Relaxed point defects in Mg10Sb2Te7 (Imm2)

Each is one defect in a periodic cell, named by the atoms that it adds and removes. Nearby atoms may have rearranged, and its site needn't be the most stable one. Unless it was free, the lattice is the bulk crystal's, which may come from another functional.

Mg in place of one Sb atom (Mg31Sb5Te21, charge -1), relaxed in r2SCAN+rVV10:
57
Lattice="0 13.7368 0 -13.762 0 0 -6.881 6.8684 9.7849" pbc="T T T"
Mg -6.891 2.225 0.049
Mg -2.295 2.239 0.17
Mg -12.029 11.095 0.194
Mg -6.965 11.618 0.174
Mg -2.351 11.631 0.202
Mg -10.596 13.606 0.718
Te -11.59 4.458 1.586
Te -2.306 4.659 1.595
Te -2.29 9.18 1.602
Te -6.93 4.587 1.71
Te -11.594 8.824 1.669
Te -6.939 9.165 1.707
Sb -1.718 13.812 1.846
Te -6.786 13.833 1.855
Mg -12.677 12.811 2.649
Mg -4.218 13.854 3.164
Mg -9.374 4.515 3.29
Mg -13.834 4.578 3.259
Mg -4.494 4.619 3.325
Mg -13.853 8.978 3.304
Mg -9.365 9.177 3.313
Mg -4.501 9.187 3.31
Mg -9.409 13.766 3.288
Mg -6.975 6.87 3.398
Sb -9.328 6.844 4.847
Te -4.555 11.547 4.789
Sb -4.664 6.911 4.923
Te -9.191 11.45 4.89
Te -9.271 16.029 4.947
Te -4.527 16.076 4.911
Te -13.877 6.782 5.024
Te -13.624 11.319 4.956
Te -13.805 16.24 5.155
Mg -6.871 11.58 6.364
Mg -13.76 13.781 6.446
Mg -6.899 15.984 6.374
Mg -7.032 6.935 6.455
Mg -16.109 11.511 6.466
Mg -16.209 6.877 6.616
Mg -11.519 6.855 6.589
Mg -11.325 11.361 6.693
Mg -16.16 16.22 6.742
Mg -11.441 16.181 6.727
Te -7.054 9.31 8.025
Te -7.166 18.279 8.009
Te -15.951 9.257 8.073
Sb -11.514 13.75 8.128
Sb -16.054 13.785 8.103
Te -6.899 13.77 8.099
Te -11.455 9.086 8.295
Te -11.554 18.43 8.382
Te -16.31 18.499 8.554
Mg -18.382 9.247 9.514
Mg -20.272 6.901 9.721
Mg -18.345 13.544 9.676
Mg -13.789 13.738 9.723
Mg -9.227 13.785 9.702

Mg in place of one Sb atom (Mg31Sb5Te21, charge -3), loosely relaxed in r2SCAN+rVV10:
57
Lattice="0 13.7368 0 -13.762 0 0 -6.881 6.8684 9.7849" pbc="T T T"
Mg -2.366 2.202 0.002
Mg -2.3 11.566 0.03
Mg -11.176 11.851 0.313
Mg -13.511 13.605 0.307
Mg -11.084 1.268 0.968
Te -11.415 9.107 1.385
Te -11.515 4.429 1.531
Te -2.264 4.622 1.523
Te -2.273 9.164 1.498
Te -6.86 4.601 1.599
Te -6.839 9.167 1.609
Te -6.74 13.683 1.689
Sb -2.193 13.788 1.741
Mg -13.496 15.038 2.811
Mg -12.05 12.684 2.887
Mg -13.672 9.311 3.011
Mg -9.327 13.753 2.958
Mg -13.727 4.863 3.132
Mg -9.332 4.563 3.226
Mg -9.317 9.193 3.207
Mg -4.454 4.569 3.258
Mg -6.886 6.874 3.331
Mg -4.432 9.16 3.292
Mg -4.45 13.668 3.288
Sb -9.224 6.881 4.782
Te -13.776 7.071 4.799
Te -9.174 11.461 4.815
Te -9.089 16.018 4.805
Sb -4.598 6.848 4.868
Te -4.628 11.392 4.942
Te -4.632 16.019 4.857
Te -13.912 11.156 5.135
Te -13.887 16.518 5.156
Mg -13.752 13.769 6.144
Mg -11.472 6.947 6.435
Mg -6.969 6.871 6.497
Mg -16.063 6.98 6.492
Mg -6.968 11.309 6.52
Mg -11.41 11.374 6.508
Mg -6.912 15.992 6.498
Mg -11.313 16.143 6.466
Mg -16.293 16.123 6.671
Mg -16.236 11.241 6.757
Sb -11.491 13.781 7.939
Sb -15.993 13.725 8.012
Te -6.865 13.67 8.097
Te -6.889 18.283 8.113
Te -11.414 18.414 8.11
Te -11.53 9.14 8.174
Te -6.954 9.083 8.179
Te -16.015 18.438 8.172
Te -16.238 9 8.405
Mg -13.722 13.756 9.593
Mg -9.233 13.75 9.604
Mg -18.259 13.586 9.688
Mg -13.697 18.405 9.713
Mg -13.83 9.016 9.756

Mg in place of one Sb atom (Mg31Sb5Te21, charge +4, atomic moments summing to 0.2 μB), relaxed in r2SCAN+rVV10:
57
Lattice="0 13.7368 0 -13.762 0 0 -6.881 6.8684 9.7849" pbc="T T T"
Mg -2.399 2.367 0.003
Mg -6.924 6.895 0.014
Mg -2.348 6.861 0.001
Mg -13.756 13.623 0.171
Sb -2.42 13.7 1.416
Te -6.747 13.789 1.468
Te -2.271 4.59 1.587
Te -2.291 9.132 1.6
Te -6.87 4.593 1.674
Te -11.509 4.681 1.709
Te -6.866 9.206 1.681
Te -11.544 9.191 1.762
Mg -11.633 11.735 3.019
Mg -13.847 4.655 3.236
Mg -4.462 4.572 3.277
Mg -9.21 4.662 3.293
Mg -13.953 8.976 3.309
Mg -9.156 9.102 3.316
Mg -4.477 9.189 3.303
Mg -4.562 13.778 3.254
Mg -6.807 6.879 3.369
Mg -14.391 13.834 3.415
Mg -8.55 13.898 3.454
Te -9.308 11.556 4.733
Sb -4.497 6.876 4.833
Sb -9.082 6.896 4.938
Te -13.759 11.483 4.895
Te -4.698 11.491 4.856
Te -13.753 16.045 4.909
Te -4.597 16.033 4.864
Te -9.157 16.102 4.861
Te -13.741 6.823 4.961
Mg -6.867 15.951 6.437
Mg -16.08 6.931 6.474
Mg -11.388 6.861 6.457
Mg -6.737 6.876 6.451
Mg -6.907 11.475 6.515
Mg -16.152 16.141 6.536
Mg -16.33 11.574 6.618
Mg -11.34 16.009 6.57
Mg -11.372 11.502 6.717
Mg -13.769 13.825 6.72
Te -11.477 18.319 8.049
Te -11.436 9.14 8.062
Te -15.934 9.231 8.073
Te -6.944 13.729 8.139
Te -15.967 18.428 8.147
Sb -11.499 13.787 8.208
Sb -16.111 13.863 8.176
Te -6.886 18.306 8.164
Te -6.819 9.108 8.259
Mg -18.187 9.827 9.434
Mg -18.251 17.759 9.375
Mg -13.664 9.255 9.698
Mg -18.402 13.699 9.716
Mg -9.321 18.182 9.742
Mg -13.669 18.306 9.72

Mg in place of one Sb atom (Mg31Sb5Te21, charge -2, atomic moments summing to 0.2 μB), relaxed in r2SCAN+rVV10:
57
Lattice="0 13.7368 0 -13.762 0 0 -6.881 6.8684 9.7849" pbc="T T T"
Mg -6.949 2.195 0.061
Mg -7.063 11.637 0.147
Mg -13.365 13.759 0.076
Mg -2.327 2.196 0.175
Mg -2.393 11.631 0.181
Mg -11.987 11.165 0.376
Mg -10.504 13.572 0.729
Te -11.554 4.543 1.588
Te -2.302 4.649 1.575
Te -2.301 9.16 1.575
Te -6.938 4.613 1.69
Te -11.58 8.79 1.676
Te -6.956 9.164 1.688
Te -6.872 13.819 1.873
Sb -1.799 13.775 1.85
Mg -12.562 13.145 2.794
Mg -4.298 13.826 3.099
Mg -13.82 4.599 3.233
Mg -9.362 4.56 3.314
Mg -4.499 4.619 3.306
Mg -13.856 8.981 3.278
Mg -9.368 9.196 3.326
Mg -4.509 9.187 3.293
Mg -6.984 6.885 3.407
Mg -9.582 13.815 3.363
Te -4.552 11.531 4.786
Sb -9.306 6.877 4.898
Sb -4.667 6.907 4.91
Te -13.635 11.289 4.929
Te -9.172 11.456 4.906
Te -4.525 16.056 4.859
Te -13.887 6.786 5.013
Te -9.212 16.093 4.979
Te -13.744 16.207 5.056
Mg -16.077 11.441 6.444
Mg -6.851 11.524 6.383
Mg -13.719 13.75 6.355
Mg -6.845 16.029 6.408
Mg -7.002 6.918 6.514
Mg -16.216 6.83 6.617
Mg -11.537 6.861 6.595
Mg -16.104 16.192 6.623
Mg -11.339 11.346 6.659
Mg -11.432 16.191 6.693
Sb -16.019 13.763 8.021
Te -16.012 9.212 8.097
Te -7.028 9.291 8.085
Sb -11.501 13.753 8.092
Te -6.878 13.762 8.075
Te -7.124 18.276 8.083
Te -11.498 9.093 8.302
Te -16.326 18.39 8.431
Te -11.613 18.423 8.372
Mg -18.299 13.578 9.61
Mg -18.386 9.2 9.697
Mg -13.785 13.75 9.679
Mg -9.213 13.768 9.669

Mg in place of one Sb atom (Mg31Sb5Te21, charge -4, atomic moments summing to 0.2 μB), relaxed in r2SCAN+rVV10:
57
Lattice="0 13.7368 0 -13.762 0 0 -6.881 6.8684 9.7849" pbc="T T T"
Mg -6.865 2.177 0.011
Mg -2.207 2.099 0.138
Mg -2.501 11.59 0.08
Mg -13.465 13.115 0.503
Mg -11.386 1.547 0.556
Mg -10.805 12.153 0.744
Te -11.356 9.154 1.289
Te -11.412 4.527 1.394
Te -2.27 4.613 1.479
Te -2.292 9.149 1.498
Te -6.856 4.673 1.574
Te -6.845 9.22 1.608
Te -6.864 13.758 1.786
Sb -2.107 13.699 1.908
Mg -13.622 9.264 2.936
Mg -9.667 13.787 2.942
Mg -13.237 14.929 2.927
Mg -13.675 4.736 3.005
Mg -4.452 4.59 3.237
Mg -9.326 4.653 3.203
Mg -9.345 9.281 3.194
Mg -12.305 12.319 3.215
Mg -6.892 6.939 3.331
Mg -4.429 9.156 3.299
Mg -4.49 13.692 3.281
Te -13.75 6.976 4.675
Te -9.202 16.056 4.728
Sb -9.228 6.968 4.781
Sb -4.613 6.844 4.886
Te -4.632 11.388 4.948
Te -9.171 11.495 4.893
Te -4.671 16.051 4.852
Te -13.88 16.649 5.121
Te -13.802 10.792 5.304
Mg -13.626 13.679 5.798
Mg -16.004 6.945 6.433
Mg -11.509 6.945 6.405
Mg -6.982 6.855 6.534
Mg -6.994 15.982 6.455
Mg -11.398 16.198 6.475
Mg -6.951 11.286 6.588
Mg -16.25 16.171 6.597
Mg -16.208 11.266 6.71
Mg -11.335 11.329 6.665
Sb -15.878 13.754 7.846
Sb -11.477 13.817 7.922
Te -7.226 18.258 8.047
Te -6.825 13.69 8.086
Te -11.578 18.461 8.149
Te -16.132 18.466 8.175
Te -6.819 9.047 8.259
Te -11.396 9.051 8.279
Te -16.126 9.003 8.354
Mg -13.706 13.83 9.54
Mg -18.117 13.682 9.554
Mg -9.225 13.753 9.563
Mg -13.852 18.514 9.753

Te in place of one Sb atom (Mg80Sb15Te57, charge +1), relaxed in r2SCAN+rVV10:
152
Lattice="0 -13.7368 13.0465 0 13.7368 13.0465 -13.762 0 13.0465" pbc="T T T"
Mg -0.084 -0.008 3.27
Mg -2.404 -2.298 6.579
Mg -2.4 2.295 6.577
Te -2.258 -4.595 8.132
Te -2.256 4.592 8.129
Te -6.867 0 8.152
Sb -2.297 0 8.155
Mg 0.001 -9.096 9.73
Mg -9.185 -0.001 9.722
Mg -4.471 -4.571 9.829
Mg -4.567 -0.001 9.761
Mg -0.005 0 9.771
Mg -4.468 4.569 9.827
Sb -4.581 -6.87 11.409
Te 0.001 -6.882 11.427
Te -9.137 -2.252 11.404
Te -4.605 -2.275 11.395
Te -9.137 2.249 11.405
Te -4.603 2.273 11.393
Sb -4.58 6.869 11.407
Te 0.001 6.879 11.424
Te 0 -2.309 11.469
Te 0.001 2.308 11.469
Mg -2.318 -6.857 13.016
Mg -6.853 -2.273 13.006
Mg -6.852 2.272 13.005
Mg -11.352 2.384 13.025
Mg -2.317 6.859 13.014
Mg -2.4 -2.301 13.1
Mg -2.4 2.301 13.1
Mg -0.001 0 13.164
Te -11.473 -0.006 14.634
Te -2.272 -9.133 14.665
Te -6.879 -4.567 14.732
Te -2.268 -4.596 14.661
Te -6.895 -0.001 14.653
Sb -2.307 0.001 14.676
Te -6.878 4.566 14.732
Te -2.268 4.598 14.659
Te -2.27 9.134 14.657
Mg -0.02 -9.097 16.28
Mg 0.001 -4.623 16.265
Mg -9.091 -0.003 16.349
Mg -4.569 0 16.282
Mg -0.002 0 16.275
Mg -0.001 4.619 16.264
Mg -0.022 9.089 16.279
Mg -4.482 -9.166 16.366
Mg -6.876 -6.878 16.431
Mg -9.27 -4.592 16.36
Mg -4.469 -4.573 16.364
Mg -9.271 4.589 16.358
Mg -4.467 4.573 16.362
Mg -6.876 6.877 16.431
Mg -4.479 9.165 16.362
Te -4.601 -11.462 17.922
Sb -9.182 -6.877 17.942
Sb -4.576 -6.869 17.945
Te 0.001 -6.864 17.945
Te -9.172 -2.281 17.913
Te -4.623 -2.272 17.919
Te -9.173 2.278 17.91
Te -4.622 2.272 17.918
Sb -9.184 6.873 17.94
Sb -4.574 6.87 17.944
Te 0 6.858 17.947
Te -4.603 11.459 17.923
Te -13.739 -2.3 17.974
Te -0.003 -2.307 17.987
Te -13.738 2.289 17.969
Te -0.003 2.305 17.988
Mg -6.878 -11.49 19.527
Mg -11.45 -6.874 19.548
Mg -6.879 -6.871 19.547
Mg -6.881 -2.249 19.534
Mg -6.882 2.249 19.53
Mg -11.452 6.871 19.547
Mg -6.879 6.869 19.545
Mg -6.88 11.489 19.527
Mg -2.309 -6.865 19.55
Mg -2.408 -2.298 19.614
Mg -11.356 2.298 19.648
Mg -2.407 2.297 19.614
Mg -2.31 6.863 19.553
Mg -11.355 -2.302 19.653
Mg -13.758 -0.003 19.707
Mg -0.003 -0.001 19.67
Te -11.492 -9.152 21.187
Te -11.496 -4.604 21.185
Te -2.269 -4.586 21.185
Sb -11.461 0 21.211
Te -6.894 0.002 21.194
Sb -2.299 -0.001 21.204
Te -11.497 4.599 21.181
Te -2.269 4.583 21.188
Te -11.49 9.149 21.184
Te -6.881 -9.182 21.258
Te -6.888 -4.562 21.254
Te -6.887 4.56 21.254
Te -6.881 9.179 21.256
Mg -13.761 -4.628 22.8
Mg -9.187 0 22.817
Mg -4.578 0.003 22.792
Mg -13.76 4.625 22.797
Mg -13.76 9.09 22.772
Mg -9.284 -9.168 22.879
Mg -6.883 -6.871 22.948
Mg -9.289 -4.573 22.888
Mg -4.48 -4.571 22.876
Mg -9.29 4.57 22.886
Mg -4.479 4.568 22.879
Mg -6.883 6.869 22.948
Mg -9.282 9.165 22.878
Te -9.152 -2.276 24.446
Te -4.618 -2.267 24.436
Te -9.15 2.274 24.446
Te -4.612 2.267 24.442
Te -13.755 -11.445 24.531
Sb -9.182 -6.878 24.466
Sb -9.185 6.875 24.465
Te -13.755 11.441 24.524
Mg -11.449 -6.872 26.067
Mg -6.876 -6.86 26.065
Mg -11.359 -2.304 26.145
Mg -2.437 -2.329 26.141
Mg -6.887 -2.249 26.053
Mg -0.101 -0.002 26.144
Mg -6.885 2.248 26.054
Mg -11.358 2.3 26.145
Mg -11.45 6.866 26.067
Mg -6.878 6.859 26.065
Mg -11.354 11.34 26.067
Mg -2.435 2.33 26.153
Te -11.5 -9.166 27.724
Te -11.495 -4.607 27.704
Sb -11.459 -0.002 27.723
Te -6.874 0 27.723
Sb -2.311 -0.001 27.709
Te -11.496 4.602 27.704
Te -11.499 9.159 27.724
Te -6.879 -4.56 27.779
Te -6.879 4.558 27.78
Mg -9.193 -0.001 29.33
Mg -9.288 -4.566 29.402
Mg -4.596 -0.002 29.353
Mg -9.288 4.563 29.402
Te -9.146 -2.273 30.968
Te -9.145 2.271 30.968
Mg -11.359 -2.306 32.652
Mg -11.359 2.304 32.652
Sb -11.455 -0.001 34.232
Mg -13.749 0.001 35.815

Sb in place of one Te atom (Mg80Sb17Te55, charge -1), relaxed in r2SCAN+rVV10:
152
Lattice="0 -13.7368 13.0465 0 13.7368 13.0465 -13.762 0 13.0465" pbc="T T T"
Mg 0 -0.009 0.146
Mg -2.32 2.311 6.51
Mg -2.368 -2.275 6.574
Mg 0.001 0.102 6.574
Te -2.272 -4.597 8.13
Te -6.886 -0.001 8.168
Sb -2.306 0.011 8.155
Te -2.288 4.597 8.152
Mg -0.002 -4.622 9.735
Mg -4.546 -0.003 9.745
Mg 0 9.115 9.743
Mg -0.001 -9.126 9.76
Mg -4.473 -4.563 9.83
Mg -9.193 -0.001 9.766
Mg -4.474 4.568 9.836
Sb -4.58 -6.862 11.41
Te -0.002 -6.863 11.41
Te -9.144 -2.282 11.392
Te -4.623 -2.273 11.402
Te -9.153 2.273 11.4
Te -4.622 2.27 11.4
Sb -4.588 6.87 11.417
Te 0.001 6.865 11.412
Te 0 -11.438 11.476
Te 0.001 2.302 11.463
Te 0.001 11.423 11.468
Mg -2.312 -6.873 13.021
Mg -6.883 -2.246 13.012
Mg -6.883 2.242 13.011
Mg -2.311 6.865 13.013
Mg -11.352 -2.304 13.097
Mg -2.406 -2.298 13.086
Mg -0.001 0 13.147
Mg -11.355 2.293 13.122
Mg -2.401 2.299 13.081
Te -2.27 -9.126 14.643
Te -6.88 -4.562 14.739
Te -2.269 -4.589 14.652
Sb -11.453 -0.023 14.668
Te -6.882 -0.004 14.688
Sb -2.302 0.002 14.67
Te -6.886 4.562 14.732
Te -2.269 4.59 14.656
Te -2.267 9.126 14.657
Mg -0.006 -9.207 16.321
Mg -0.001 -4.626 16.268
Mg -9.207 0.016 16.297
Mg -4.569 0 16.28
Mg 0 0 16.271
Mg -13.758 0.084 16.33
Mg -0.002 4.615 16.267
Mg 0 9.129 16.285
Mg -4.457 -9.183 16.362
Mg -6.876 -6.872 16.43
Mg -9.29 -4.564 16.366
Mg -4.47 -4.573 16.362
Mg -9.312 4.555 16.359
Mg -4.479 4.567 16.355
Mg -6.893 6.863 16.428
Mg -4.474 9.175 16.364
Te -4.634 -11.458 17.94
Sb -9.184 -6.871 17.94
Sb -4.576 -6.87 17.94
Te -0.001 -6.854 17.92
Te -9.156 -2.274 17.929
Te -4.614 -2.272 17.924
Te -9.125 2.278 17.937
Te -4.6 2.273 17.923
Sb -9.19 6.867 17.939
Sb -4.585 6.866 17.935
Te -0.004 6.853 17.935
Te -4.605 11.463 17.928
Te -13.759 -2.324 17.98
Te 0 -2.299 17.989
Sb -13.758 2.332 17.983
Te 0 2.3 17.991
Mg -6.882 -11.496 19.532
Mg -11.457 -6.867 19.545
Mg -6.876 -6.872 19.542
Mg -2.29 -6.89 19.542
Mg -6.891 -2.239 19.529
Mg -6.877 2.241 19.532
Mg -11.476 6.847 19.541
Mg -6.89 6.865 19.541
Mg -2.314 6.87 19.543
Mg -6.868 11.498 19.528
Mg -11.391 -2.278 19.622
Mg -2.405 -2.3 19.624
Mg -11.435 2.313 19.557
Mg -2.401 2.297 19.625
Mg 0 -0.002 19.691
Te -11.499 -9.144 21.186
Te -11.492 -4.598 21.18
Te -6.882 -4.563 21.25
Te -2.27 -4.599 21.178
Sb -11.451 0.009 21.198
Te -6.872 -0.001 21.215
Sb -2.297 0 21.207
Te -11.47 4.599 21.199
Te -2.265 4.594 21.185
Te -11.495 9.138 21.176
Te -6.881 9.174 21.248
Te -6.887 -9.175 21.258
Te -6.872 4.562 21.259
Mg -13.758 -0.012 22.766
Mg -9.214 -0.004 22.792
Mg -4.568 -0.002 22.814
Mg 0.001 0.001 22.819
Mg -13.759 4.621 22.762
Mg -9.289 -9.168 22.887
Mg -6.885 -6.867 22.948
Mg -9.29 -4.564 22.88
Mg -4.476 -4.573 22.877
Mg -9.285 4.569 22.886
Mg -4.473 4.568 22.888
Mg -6.88 6.871 22.948
Mg -9.288 9.164 22.875
Te -4.616 -2.282 24.442
Te -9.14 2.268 24.448
Te -4.61 2.273 24.448
Sb -9.185 -6.864 24.46
Te -13.76 -2.312 24.515
Te -9.138 -2.272 24.451
Sb -9.176 6.872 24.467
Mg -11.456 -6.872 26.068
Mg -6.886 -6.869 26.068
Mg -11.356 -2.299 26.133
Mg -2.408 -2.304 26.146
Mg -6.877 -2.247 26.06
Mg -6.878 2.242 26.059
Mg -11.361 2.299 26.129
Mg -11.453 6.865 26.062
Mg -6.876 6.87 26.069
Mg -2.409 2.289 26.171
Te -11.502 -9.127 27.69
Te -11.496 -4.588 27.7
Sb -11.46 0.001 27.716
Te -6.876 -0.004 27.736
Sb -2.306 -0.024 27.719
Te -11.498 4.589 27.704
Te -11.495 9.128 27.703
Te -6.883 -4.564 27.784
Te -6.88 4.563 27.781
Mg -9.194 -0.001 29.327
Mg -4.554 0.018 29.345
Mg -9.294 -4.573 29.409
Mg -9.287 4.568 29.404
Te -9.148 -2.272 30.972
Te -9.16 2.271 30.97
Mg -11.357 -2.301 32.669
Mg -11.36 2.297 32.671
Sb -11.463 -0.002 34.252
